Relaxed structures from a DFT study of the gas-phase ligand exchange NbH3Cp2 + SiH3N(CH3)2 → NbH2(N(CH3)2)Cp2 + SiH4

They can include metastable forms and fragments. Learned potentials proposed many of the starting structures.

A free molecule (12 C, 18 H, 1 N and 1 Nb atoms, singlet), relaxed in ωB97X-D3(BJ):
32
pbc="F F F"
Nb -0.49 -0.101 -0.236
C 2.317 0.589 0.668
H 2.328 -0.511 0.594
H 2.388 0.834 1.755
H 3.26 0.955 0.209
N 1.156 1.155 0.029
C 1.163 2.588 0.163
H 0.379 3.043 -0.457
H 2.139 3.02 -0.144
H 0.993 2.925 1.215
C -0.329 -1.051 1.977
H 0.509 -1.692 2.248
C -0.413 0.34 2.185
H 0.373 0.974 2.591
C -1.649 0.799 1.673
H -1.996 1.83 1.667
C -2.385 -0.342 1.213
H -3.406 -0.334 0.836
C -1.567 -1.478 1.392
H -1.841 -2.505 1.163
C 0.746 -1.944 -1.219
H 1.413 -2.555 -0.611
C 1.108 -0.811 -1.973
H 2.09 -0.344 -1.991
C -0.053 -0.295 -2.597
H -0.101 0.589 -3.229
C -1.143 -1.174 -2.292
H -2.154 -1.1 -2.685
C -0.651 -2.181 -1.433
H -1.226 -3.012 -1.032
H -0.96 1.47 -0.798
H -2 0.318 -0.882
